Relaxed structures from a DFT study of the aqueous equilibrium [Au(H2O)4]³⁺ + Br⁻ ⇌ [AuBr(H2O)3]²⁺ + H2O

They can include metastable forms and fragments. Learned potentials proposed many of the starting structures.

A dissolved species (1 Au, 1 Br, 6 H and 3 O atoms, charge +2, singlet), relaxed in B3LYP-D4 in a continuum of water:
11
pbc="F F F"
Au 0.064 0.536 0.15
Br 0.468 2.877 0.573
O -0.342 -1.5 -0.149
O 0.617 0.138 2.052
O -0.468 1.004 -1.739
H -0.851 -1.648 -0.971
H 0.479 -2.025 -0.239
H 0.071 -0.585 2.431
H 1.55 -0.162 2.098
H -0.146 0.323 -2.368
H -1.443 1.04 -1.838

A dissolved species (1 Au, 1 Br, 6 H and 3 O atoms, charge +2, singlet), relaxed in B3LYP-D4 in a continuum of water:
11
pbc="F F F"
Au -0.053 0.026 -0.56
Br -0.692 0.072 -2.886
O 0.599 0.001 1.435
O 0.852 -1.752 -0.885
O -0.971 1.809 -0.322
H 0.317 0.8 1.925
H 0.249 -2.503 -0.7
H -0.39 2.457 0.133
H 1.629 -1.867 -0.296
H -1.779 1.721 0.227
H 0.239 -0.764 1.929

A dissolved species (1 Au, 1 Br, 6 H and 3 O atoms, charge +2, singlet), relaxed in B3LYP-D4 in a continuum of water:
11
pbc="F F F"
Au 0.52 -0.013 -0.196
Br 2.665 -0.098 -1.299
O 0.122 -1.862 -0.906
O -1.309 0.086 0.829
O 0.984 1.839 0.472
H -1.893 0.777 0.456
H 0.621 2.54 -0.111
H 0.318 -2.559 -0.244
H 0.61 1.998 1.365
H -0.827 -1.953 -1.138
H -1.81 -0.753 0.773

A dissolved species with 12 outer waters (1 Au, 1 Br, 30 H and 15 O atoms, charge +2, singlet), relaxed in B3LYP-D4 in a continuum of water:
47
pbc="F F F"
Au 1.448 0.629 0.436
Br 3.813 1.174 0.387
O 1.917 -1.261 -0.043
O -0.577 0.276 0.48
O 1.037 2.523 0.945
H -0.982 0.088 -0.451
H 0.404 2.941 0.236
H 1.439 -1.942 0.55
H 0.549 2.519 1.858
H 1.773 -1.476 -1.04
H -0.862 -0.446 1.126
O 1.673 -1.749 -2.526
H 2.282 -2.441 -2.826
H 0.749 -2.055 -2.765
O 0.862 -2.892 1.625
H -0.047 -2.584 1.86
H 0.81 -3.84 1.429
O -0.093 2.502 3.228
H -1.029 2.746 3.163
H -0.085 1.581 3.601
O 2.213 -1.4 3.599
H 2.897 -0.869 3.162
H 1.875 -2.005 2.904
O -1.611 -0.052 -1.821
H -2.58 0.149 -1.769
H -1.197 0.687 -2.338
O -0.046 -0.041 4.19
H 0.831 -0.489 4.04
H -0.231 -0.123 5.138
O -4.277 0.498 -1.683
H -4.823 -0.3 -1.595
H -4.512 1.042 -0.915
O -0.856 -2.352 -3.065
H -1.236 -1.558 -2.61
H -1.179 -3.115 -2.562
O -0.275 1.973 -3.007
H -0.584 2.332 -3.853
H 0.634 1.6 -3.177
O 2.148 0.862 -3.311
H 2.023 -0.093 -3.104
H 2.482 0.886 -4.22
O -0.444 3.574 -0.832
H -1.377 3.56 -0.567
H -0.394 3.017 -1.654
O -1.307 -1.458 2.285
H -2.253 -1.642 2.388
H -1.006 -0.977 3.101
